Relaxed structures: Pm-3m BaZrO3(110) on I-42d CuAlS2(110)

3 cells of BaZrO3(110) on 2 of CuAlS2(110), with [1-11] along [1-10]; the film is strained by +2.7% and +1.7% in the plane and −1.3% along its normal. The learned potential PET-MAD placed the film on the substrate, for up to three pairs of terminations. DFT then relaxed up to 6 Å on each side of the interface, with the rest of the substrate held and the rest of the film rigid, and the same atoms of each slab alone.

The interface (20 Al, 21 Ba, 20 Cu, 63 O, 40 S and 21 Zr atoms), relaxed in r2SCAN+rVV10:
185
Lattice="4.3384 6.0726 0 -8.5 6.0726 0 0 0 51.84" pbc="T T F"
S -7.418 5.329 6.672
S -0.998 5.329 6.672
S -3.199 2.352 7.045
S -5.279 8.424 7.045
Al -1.331 3.421 7.593
Cu -5.635 6.247 7.583
Cu 0.784 6.247 7.583
Al -3.411 9.493 7.593
Cu -1.886 5.835 8.693
Cu -3.966 11.908 8.693
S 0.036 2.184 8.853
Al 2.129 3.019 8.874
S -4.165 5.283 8.945
S 2.254 5.283 8.945
S -2.045 8.257 8.853
Al 0.048 9.092 8.874
Cu -1.04 3.022 10.699
Al -5.267 6.083 10.74
Al 1.153 6.083 10.74
S -5.289 8.342 10.739
S 1.13 8.342 10.739
Cu -3.121 9.095 10.699
S -7.402 5.323 10.769
S -0.983 5.323 10.769
Al 0 0 12.612
S 0.008 2.257 12.637
Cu -4.25 3.036 12.612
Cu 2.169 3.036 12.612
S -4.214 5.333 12.588
S 2.205 5.333 12.588
Al -2.081 6.073 12.612
S -2.073 8.33 12.637
S -3.173 2.297 14.502
Al -1.04 3.036 14.478
S -1.033 5.293 14.453
Cu -5.29 6.073 14.478
Cu 1.129 6.073 14.478
S -5.254 8.37 14.502
Al -3.121 9.109 14.478
S -3.114 11.366 14.453
Cu 0 0 16.344
S 0.036 2.297 16.319
Al -4.25 3.036 16.344
Al 2.169 3.036 16.344
Cu -2.081 6.073 16.344
S -2.045 8.37 16.319
S -4.242 5.293 16.368
S 2.177 5.293 16.368
Cu -1.04 3.036 18.209
S -7.423 5.333 18.234
S -1.004 5.333 18.234
Al -5.29 6.073 18.209
Al 1.129 6.073 18.209
S -5.283 8.33 18.185
S 1.136 8.33 18.185
Cu -3.121 9.109 18.209
S 0.131 2.232 19.987
Al -2.119 6.126 20.037
Cu -0.04 9.168 19.978
S 2.259 5.302 20.064
S -4.26 5.377 20.12
Al -8.445 6.052 20.113
S -2.172 8.375 20.11
Cu -6.205 9.071 20.192
Al -1.114 3.055 21.645
S 1.161 8.309 21.718
S -0.95 5.3 21.774
S -7.432 5.33 22.047
Cu 1.267 6.001 22.039
Al -3.101 9.126 22.057
Cu -5.107 6.045 22.249
S -5.264 8.355 22.182
Cu 3.643 6.093 23.273
Cu -2.229 6.252 23.359
S -0.4 2.275 23.571
S -1.703 8.402 23.631
Al -3.875 2.953 23.715
Al 1.736 2.897 23.815
S -3.982 5.202 24.144
S 1.806 5.167 24.157
O 1.052 8.371 25.226
O -6.745 8.221 25.381
O -3.479 8.544 25.749
Ba -1.143 3.744 26.466
O -0.999 6.635 26.579
Zr 1.076 6.829 26.568
Zr -3.287 6.868 26.573
Ba -1.117 9.718 26.624
O -0.99 0.727 26.712
Zr -7.362 6.873 26.746
Ba -5.257 9.936 26.732
O -5.303 6.445 26.941
O -3.066 4.973 27.9
O 1.061 5.106 27.904
O -3.145 11.126 27.91
O 1.103 8.12 28.089
O 1.136 2.097 28.183
O -3.094 8.012 28.299
O -1.032 3.641 29.533
Zr -3.191 3.714 29.49
Zr 1.076 3.737 29.538
Ba -1.041 6.721 29.476
Ba 3.247 6.781 29.536
Zr -3.125 9.751 29.532
O -0.985 9.778 29.52
Ba -5.257 6.74 29.588
O -5.27 9.792 29.55
O 1.082 2.175 30.981
O -3.168 5.212 30.981
O 1.111 5.212 30.981
O -3.139 8.248 30.981
O 1.141 8.248 30.981
O -3.109 11.284 30.981
Ba -1.043 3.693 32.444
Zr -7.433 6.73 32.444
O -5.293 6.73 32.444
Zr -3.153 6.73 32.444
O -1.014 6.73 32.444
Zr 1.126 6.73 32.444
O 3.266 6.73 32.444
Ba -5.264 9.766 32.444
Ba -0.984 9.766 32.444
O 1.082 2.175 33.908
O -3.168 5.212 33.908
O 1.111 5.212 33.908
O -3.139 8.248 33.908
O 1.141 8.248 33.908
O -3.109 11.284 33.908
Zr -3.183 3.693 35.372
O -1.043 3.693 35.372
Zr 1.097 3.693 35.372
Ba -5.293 6.73 35.372
Ba -1.014 6.73 35.372
Ba 3.266 6.73 35.372
O -5.264 9.766 35.372
Zr -3.124 9.766 35.372
O -0.984 9.766 35.372
O 1.082 2.175 36.835
O -3.168 5.212 36.835
O 1.111 5.212 36.835
O -3.139 8.248 36.835
O 1.141 8.248 36.835
O -3.109 11.284 36.835
Ba -1.043 3.693 38.299
Zr -7.433 6.73 38.299
O -5.293 6.73 38.299
Zr -3.153 6.73 38.299
O -1.014 6.73 38.299
Zr 1.126 6.73 38.299
O 3.266 6.73 38.299
Ba -5.264 9.766 38.299
Ba -0.984 9.766 38.299
O 1.082 2.175 39.763
O -3.168 5.212 39.763
O 1.111 5.212 39.763
O -3.139 8.248 39.763
O 1.141 8.248 39.763
O -3.109 11.284 39.763
Zr -3.179 3.728 41.245
O -1.044 3.68 41.24
Zr 1.101 3.728 41.245
Ba -5.286 6.744 41.189
Ba -1.007 6.744 41.189
Ba 3.273 6.744 41.189
O -5.265 9.752 41.24
Zr -3.12 9.801 41.245
O -0.986 9.752 41.24
O 1.077 1.952 42.466
O -3.143 8.025 42.466
O 1.136 8.025 42.466
O -3.178 4.99 42.879
O 1.102 4.99 42.879
O -3.119 11.063 42.879
Zr -7.423 6.954 44.104
Zr -3.143 6.954 44.104
Zr 1.136 6.954 44.104
Ba -1.045 3.724 44.219
O -5.296 6.587 44.17
O -1.017 6.587 44.17
O 3.263 6.587 44.17
Ba -5.265 9.796 44.219
Ba -0.986 9.796 44.219
O -3.204 2.463 45.184
O 1.075 2.463 45.184
O -3.146 8.535 45.184

The strained slab of Pm-3m BaZrO3(110) alone (21 Ba, 63 O and 21 Zr atoms), relaxed in r2SCAN+rVV10:
105
Lattice="4.3384 6.0726 0 -8.5 6.0726 0 0 0 33.6" pbc="T T F"
O -3.194 2.444 6.991
O 1.086 2.445 6.991
O -3.135 8.517 6.991
Ba -1.039 3.716 7.949
Ba -5.259 9.789 7.948
Ba -0.98 9.789 7.948
O -5.286 6.591 8.021
O -1.006 6.591 8.022
O 3.273 6.59 8.021
Zr -7.417 6.945 8.079
Zr -3.138 6.945 8.08
Zr 1.142 6.945 8.08
O -3.167 4.983 9.291
O 1.113 4.984 9.292
O -3.108 11.056 9.292
O 1.088 1.952 9.712
O -3.132 8.024 9.713
O 1.148 8.024 9.712
Zr -3.173 3.727 10.931
O -1.035 3.681 10.935
Zr 1.106 3.727 10.931
O -5.256 9.753 10.935
Zr -3.114 9.8 10.931
O -0.976 9.753 10.934
Ba -5.279 6.749 10.985
Ba -0.999 6.749 10.985
Ba 3.28 6.747 10.984
O 1.091 2.175 12.408
O -3.159 5.212 12.408
O 1.121 5.212 12.408
O -3.129 8.248 12.408
O 1.15 8.248 12.408
O -3.1 11.284 12.408
Ba -1.034 3.694 13.872
Zr -7.423 6.73 13.872
O -5.284 6.73 13.872
Zr -3.144 6.73 13.872
O -1.004 6.73 13.872
Zr 1.136 6.73 13.872
O 3.275 6.73 13.872
Ba -5.254 9.766 13.872
Ba -0.975 9.766 13.872
O 1.091 2.175 15.336
O -3.159 5.212 15.336
O 1.121 5.212 15.336
O -3.129 8.248 15.336
O 1.15 8.248 15.336
O -3.1 11.284 15.336
Zr -3.173 3.694 16.8
O -1.034 3.694 16.8
Zr 1.106 3.694 16.8
Ba -5.284 6.73 16.8
Ba -1.004 6.73 16.8
Ba 3.275 6.73 16.8
O -5.254 9.766 16.8
Zr -3.115 9.766 16.8
O -0.975 9.766 16.8
O 1.091 2.175 18.263
O -3.159 5.212 18.263
O 1.121 5.212 18.263
O -3.129 8.248 18.263
O 1.15 8.248 18.263
O -3.1 11.284 18.263
Ba -1.034 3.694 19.727
Zr -7.423 6.73 19.727
O -5.284 6.73 19.727
Zr -3.144 6.73 19.727
O -1.004 6.73 19.727
Zr 1.136 6.73 19.727
O 3.275 6.73 19.727
Ba -5.254 9.766 19.727
Ba -0.975 9.766 19.727
O 1.091 2.175 21.191
O -3.159 5.212 21.191
O 1.121 5.212 21.191
O -3.129 8.248 21.191
O 1.15 8.248 21.191
O -3.1 11.284 21.191
Ba -5.277 6.745 22.616
Ba -0.997 6.745 22.616
Ba 3.282 6.745 22.616
Zr -3.169 3.728 22.672
O -1.035 3.68 22.668
Zr 1.11 3.728 22.672
O -5.256 9.752 22.668
Zr -3.11 9.801 22.672
O -0.976 9.752 22.668
O 1.087 1.952 23.893
O -3.134 8.025 23.893
O 1.146 8.025 23.893
O -3.168 4.99 24.306
O 1.111 4.99 24.306
O -3.109 11.063 24.306
Zr -7.413 6.954 25.532
Zr -3.134 6.954 25.532
Zr 1.146 6.954 25.532
Ba -1.035 3.724 25.647
O -5.287 6.587 25.598
O -1.007 6.587 25.598
O 3.272 6.587 25.598
Ba -5.256 9.796 25.647
Ba -0.976 9.796 25.647
O -3.195 2.463 26.612
O 1.084 2.463 26.612
O -3.136 8.535 26.612
